Relaxed surfaces of SrGeO3 (Pm-3m)

Miller indices refer to the conventional cell with roughly a = 3.8 Å. A slab's termination, or an adsorbate's site, needn't be the most stable one. Unless it was free, the lattice is the bulk crystal's, which may come from another functional.

A (100) slab (8 Ge, 24 O and 8 Sr atoms), relaxed in r2SCAN:
40
Lattice="3.8029 0 0 0 7.6058 0 0 0 30.6115" pbc="T T F"
Sr 0 7.511 7.648
O 1.901 1.382 7.908
O 1.901 6.034 7.909
Ge 1.901 1.961 9.528
Ge 1.901 5.453 9.528
O 0 1.597 9.751
O 1.901 3.707 9.784
O 0 5.817 9.752
O 1.901 1.668 11.479
Sr 0 3.708 11.509
O 1.901 5.747 11.481
Sr 0 7.51 11.604
O 1.901 3.707 13.331
O 0 1.826 13.421
Ge 1.901 1.798 13.395
O 0 5.589 13.421
Ge 1.901 5.617 13.395
O 1.901 7.511 13.47
O 1.901 1.806 15.306
Sr 0 3.708 15.287
O 1.901 5.609 15.306
Sr 0 7.51 15.325
O 1.901 3.708 17.142
O 0 1.787 17.19
Ge 1.901 1.815 17.217
O 0 5.629 17.191
Ge 1.901 5.6 17.217
O 1.901 7.51 17.281
Sr 0 3.707 19.008
O 1.901 1.944 19.131
O 1.901 5.471 19.132
Sr 0 7.51 19.102
O 1.901 7.51 20.828
O 0 2.014 20.86
O 0 5.4 20.861
Ge 1.901 1.65 21.083
Ge 1.901 5.764 21.084
O 1.901 2.232 22.703
O 1.901 5.184 22.704
Sr 0 3.708 22.964

A (211) slab (11 Ge, 33 O and 11 Sr atoms), relaxed in r2SCAN with the first 17 atoms held:
55
Lattice="5.3781 0 0 0 6.5868 0 0 0 32.4777" pbc="T T F"
O 1.345 4.391 13.91
O 4.034 4.391 13.91
Sr 0 0 14.686
O 2.689 0 14.686
Ge 0 3.293 14.686
O 1.345 2.196 15.463
O 4.034 2.196 15.463
Ge 2.689 1.098 16.239
O 0 4.391 16.239
Sr 2.689 4.391 16.239
O 1.345 0 17.015
O 4.034 0 17.015
Sr 0 2.196 17.791
O 2.689 2.196 17.791
Ge 0 5.489 17.791
O 1.345 4.391 18.568
O 4.034 4.391 18.568
O 5.372 6.416 7.319
Sr 5.377 2.08 8.328
O 2.688 2.07 8.597
Ge 0.001 5.425 8.671
O 1.352 4.404 9.152
O 4.038 4.394 9.158
Ge 2.688 3.234 9.938
O 0.001 0.074 10.016
Sr 2.689 0.042 10.051
O 1.316 2.229 10.862
O 4.057 2.225 10.866
O 2.69 4.414 11.51
Ge 5.377 1.14 11.607
Sr 5.377 4.359 11.624
O 1.345 6.583 12.34
O 4.036 6.58 12.342
Sr 2.689 2.205 13.129
Ge 2.689 5.49 13.117
O 0.001 2.184 13.176
O 0.001 0.012 19.301
Sr 2.689 6.578 19.348
Ge 2.689 3.293 19.361
O 1.345 2.199 20.137
O 4.036 2.202 20.136
Ge 5.377 1.056 20.871
Sr 5.377 4.423 20.854
O 2.69 4.369 20.968
O 1.316 6.553 21.615
O 4.057 6.558 21.612
Sr 2.689 2.154 22.427
O 0.001 2.122 22.462
Ge 2.688 5.549 22.54
O 1.352 4.378 23.326
O 4.038 4.389 23.32
Ge 0.001 3.357 23.807
O 2.688 0.126 23.88
Sr 5.377 0.116 24.15
O 5.372 2.367 25.159
